Relaxed structures: Fm-3m NbN(100) on Cmcm NiB(010)

8 cells of NbN(100) on 9 of NiB(010), with [010] along [100]; the film is strained by +0.8% and −1.0% in the plane and +0.3% along its normal. The learned potential PET-MAD placed the film on the substrate, for up to three pairs of terminations. DFT then relaxed up to 6 Å on each side of the interface, with the rest of the substrate held and the rest of the film rigid, and the same atoms of each slab alone.

The strained slab of Fm-3m NbN(100) alone (48 N and 48 Nb atoms), relaxed in r2SCAN+rVV10:
96
Lattice="8.7238 0 0 0 8.877 0 0 0 25.6" pbc="T T F"
N 4.324 0.771 7.118
N 8.686 0.771 7.118
N 2.141 3.02 7.105
N 6.503 3.02 7.106
N 4.324 5.209 7.118
N 8.686 5.209 7.118
N 2.141 7.459 7.105
N 6.503 7.459 7.105
Nb 2.141 0.846 7.472
Nb 6.503 0.846 7.472
Nb 4.32 2.988 7.451
Nb 8.683 2.989 7.451
Nb 2.141 5.285 7.472
Nb 6.503 5.285 7.472
Nb 4.32 7.427 7.451
Nb 8.682 7.427 7.451
Nb 4.334 0.817 9.442
Nb 8.696 0.816 9.442
Nb 2.149 2.818 9.407
Nb 6.511 2.818 9.407
Nb 4.334 5.255 9.442
Nb 8.696 5.255 9.442
Nb 2.149 7.257 9.407
Nb 6.511 7.257 9.407
N 2.151 0.603 9.545
N 6.513 0.603 9.545
N 4.331 3.038 9.543
N 8.693 3.038 9.543
N 2.151 5.041 9.545
N 6.513 5.041 9.545
N 4.33 7.476 9.543
N 8.692 7.476 9.543
N 0.005 0.934 11.65
N 4.367 0.935 11.65
N 0.004 5.373 11.65
Nb 2.191 0.679 11.742
Nb 6.553 0.679 11.742
N 2.114 2.905 11.651
N 6.476 2.905 11.651
Nb 2.19 5.118 11.743
Nb 6.551 5.118 11.742
N 4.366 5.373 11.65
N 2.113 7.343 11.651
N 6.475 7.343 11.651
Nb 4.288 3.173 11.795
Nb 8.65 3.173 11.795
Nb 4.288 7.612 11.795
Nb 8.65 7.612 11.795
N 2.146 0.672 13.89
Nb 4.327 0.672 13.89
N 6.508 0.672 13.89
Nb 8.689 0.672 13.89
Nb 2.146 2.891 13.89
N 4.327 2.891 13.89
Nb 6.508 2.891 13.89
N 8.689 2.891 13.89
N 2.146 5.11 13.89
Nb 4.327 5.11 13.89
N 6.508 5.11 13.89
Nb 8.689 5.11 13.89
Nb 2.146 7.33 13.89
N 4.327 7.33 13.89
Nb 6.508 7.33 13.89
N 8.689 7.33 13.89
N 4.329 0.676 16.054
N 8.691 0.676 16.054
N 2.148 2.896 16.054
N 6.51 2.896 16.054
N 4.329 5.115 16.054
N 8.691 5.115 16.054
N 2.148 7.334 16.054
N 6.51 7.334 16.054
Nb 2.15 0.677 16.244
Nb 6.512 0.677 16.244
Nb 4.331 2.896 16.244
Nb 8.693 2.896 16.244
Nb 2.15 5.115 16.244
Nb 6.512 5.115 16.244
Nb 4.331 7.335 16.244
Nb 8.693 7.335 16.244
Nb 4.335 0.673 18.166
Nb 8.697 0.673 18.166
Nb 2.154 2.893 18.166
Nb 6.516 2.893 18.166
Nb 4.335 5.112 18.166
Nb 8.697 5.112 18.166
Nb 2.154 7.331 18.166
Nb 6.516 7.331 18.166
N 2.155 0.674 18.443
N 6.517 0.674 18.443
N 4.336 2.894 18.443
N 8.698 2.894 18.443
N 2.155 5.113 18.443
N 6.517 5.113 18.443
N 4.336 7.332 18.443
N 8.698 7.332 18.443
